Relaxed crystal structures

Sr2PtSe (Fm-3m), relaxed in r2SCAN+rVV10:
{"group": "Fm-3m", "cell": {"a": 7.429}, "sites": [["Se", "4a", 0, 0, 0], ["Pt", "4b", 0.5, 0.5, 0.5], ["Sr", "8c", 0.25, 0.25, 0.25]]}
